Relaxed structures: Fdd2 PdF4(110) on P63/mmc MoS2(0001)

1 cell of PdF4(110) on 4 of MoS2(0001), with [001] along [1-100]; the film is strained by −1.6% and −3.1% in the plane and +1.7% along its normal. The learned potential PET-MAD placed the film on the substrate, for up to three pairs of terminations. DFT then relaxed up to 6 Å on each side of the interface, with the rest of the substrate held and the rest of the film rigid, and the same atoms of each slab alone.

The interface (56 F, 16 Mo, 14 Pd and 32 S atoms), relaxed in r2SCAN+rVV10:
118
Lattice="0 5.4989 0 -6.3495 0 0 0 0 60.48" pbc="T T F"
S -4.763 0.918 6.539
S -1.589 0.918 6.539
S -3.176 3.667 6.539
S -0.001 3.667 6.539
Mo -3.177 1.833 8.094
Mo -0.002 1.833 8.094
Mo -4.764 4.583 8.094
Mo -1.59 4.583 8.094
S -4.764 0.918 9.65
S -1.589 0.918 9.65
S -3.177 3.668 9.65
S -0.002 3.668 9.65
S -3.175 1.833 12.7
S 0 1.833 12.7
S -4.762 4.582 12.7
S -1.587 4.582 12.7
Mo -4.762 0.916 14.256
Mo -1.587 0.916 14.256
Mo -3.175 3.666 14.256
Mo 0 3.666 14.256
S -3.175 1.833 15.811
S 0 1.833 15.811
S -4.762 4.582 15.811
S -1.587 4.582 15.811
S -4.762 0.916 18.901
S -1.587 0.916 18.901
S -3.175 3.666 18.901
S 0 3.666 18.901
Mo -3.175 1.833 20.457
Mo 0 1.833 20.457
Mo -4.762 4.582 20.457
Mo -1.587 4.582 20.457
S -4.762 0.916 22.012
S -1.587 0.916 22.012
S -3.175 3.666 22.012
S 0 3.666 22.012
S 0 0.004 25.022
S -4.767 2.763 25.007
S -1.583 2.763 25.007
S -3.173 5.495 25.015
Mo -3.174 1.84 26.537
Mo -0.001 1.843 26.555
Mo -4.762 4.588 26.565
Mo -1.586 4.588 26.567
S -6.348 0.016 28.122
S -3.174 0.02 28.113
S -4.748 2.745 28.097
S -1.602 2.745 28.104
F -6.285 3.457 30.158
F -3.488 3.732 30.506
F -1.48 1.997 31.653
F -1.446 4.829 31.812
Pd -0.188 3.29 32.002
F -5.213 1.99 32.074
Pd -3.358 4.753 32.068
F -5.275 4.801 32.278
F -3.153 3.374 33.334
F -3.204 0.619 33.493
F -0.481 0.708 34.035
F -0.453 3.338 33.966
F -4.762 2.013 35.164
F -4.789 4.729 35.157
Pd -3.483 0.51 35.407
Pd -0.32 1.951 35.393
F -2.226 2.035 35.615
F -2.168 4.73 35.605
F -0.198 0.701 36.755
F -0.156 3.376 36.79
F -3.731 0.633 37.319
F -3.785 3.452 37.356
F -1.745 1.988 38.517
F -1.684 4.773 38.506
Pd -0.414 3.261 38.72
Pd -3.588 4.692 38.717
F -5.457 1.995 38.947
F -5.496 4.777 38.927
F -3.446 0.627 40.12
F -3.489 3.45 40.084
F -0.672 3.382 40.648
F -0.726 0.702 40.686
F -4.974 2.024 41.835
F -5.036 4.738 41.846
Pd -3.704 0.512 42.05
Pd -0.529 1.943 42.047
F -2.437 2.028 42.256
F -2.398 4.745 42.276
F -0.43 0.701 43.414
F -0.387 3.376 43.449
F -3.962 0.633 43.978
F -4.016 3.452 44.016
F -1.976 1.988 45.176
F -1.915 4.773 45.165
Pd -0.645 3.261 45.379
Pd -3.819 4.692 45.376
F -5.688 1.995 45.606
F -5.727 4.777 45.586
F -3.72 3.45 46.743
F -3.678 0.627 46.779
F -0.957 0.702 47.345
F -0.903 3.382 47.307
F -5.234 2.022 48.494
F -5.28 4.721 48.493
Pd -3.967 0.498 48.699
Pd -0.793 1.945 48.709
F -2.7 2.019 48.933
F -2.671 4.708 48.939
F -0.657 0.671 50.035
F -0.655 3.325 50.137
F -4.259 0.594 50.615
F -4.28 3.386 50.782
F -2.214 4.747 51.873
F -2.248 1.923 51.956
Pd -0.944 3.217 52.124
Pd -4.128 4.716 52.058
F -5.985 1.935 52.346
F -6.035 4.772 52.286
F -4.01 3.647 53.548
F -1.186 3.293 53.951

The strained slab of Fdd2 PdF4(110) alone (56 F and 14 Pd atoms), relaxed in r2SCAN+rVV10:
70
Lattice="0 5.4989 0 -6.3495 0 0 0 0 38.4" pbc="T T F"
F -6.306 3.305 7.305
F -3.477 3.665 7.707
F -1.501 1.952 8.911
F -1.446 4.776 8.967
Pd -0.183 3.231 9.138
Pd -3.353 4.715 9.205
F -5.203 1.951 9.284
F -5.265 4.757 9.385
F -3.179 3.426 10.493
F -3.218 0.598 10.634
F -0.447 3.337 11.125
F -0.48 0.695 11.203
F -4.764 2.014 12.32
F -4.797 4.721 12.318
Pd -0.325 1.956 12.544
Pd -3.491 0.505 12.556
F -2.233 2.033 12.752
F -2.182 4.72 12.755
F -0.209 0.706 13.907
F -0.166 3.382 13.942
F -3.741 0.638 14.471
F -3.795 3.457 14.509
F -1.756 1.994 15.669
F -1.694 4.779 15.658
Pd -0.424 3.267 15.872
Pd -3.598 4.698 15.869
F -5.467 2 16.099
F -5.506 4.782 16.079
F -3.499 3.455 17.236
F -3.457 0.632 17.272
F -0.736 0.708 17.838
F -0.682 3.387 17.8
F -4.985 2.029 18.987
F -5.046 4.743 18.998
Pd -3.715 0.517 19.202
Pd -0.539 1.948 19.199
F -2.447 2.033 19.408
F -2.408 4.75 19.428
F -0.44 0.706 20.566
F -0.398 3.382 20.601
F -3.973 0.638 21.13
F -4.026 3.457 21.168
F -1.987 1.994 22.328
F -1.925 4.779 22.317
Pd -0.655 3.267 22.531
Pd -3.829 4.698 22.528
F -5.737 4.782 22.738
F -5.698 2 22.758
F -3.688 0.632 23.931
F -3.73 3.455 23.895
F -0.967 0.708 24.497
F -0.914 3.387 24.459
F -5.244 2.028 25.646
F -5.291 4.726 25.645
Pd -3.977 0.503 25.852
Pd -0.804 1.95 25.861
F -2.711 2.024 26.085
F -2.681 4.713 26.091
F -0.667 0.676 27.187
F -0.665 3.331 27.289
F -4.269 0.6 27.768
F -4.29 3.392 27.935
F -2.224 4.752 29.026
F -2.258 1.928 29.108
Pd -4.138 4.721 29.21
Pd -0.954 3.222 29.276
F -6.046 4.777 29.438
F -5.996 1.94 29.498
F -4.021 3.652 30.7
F -1.197 3.299 31.103
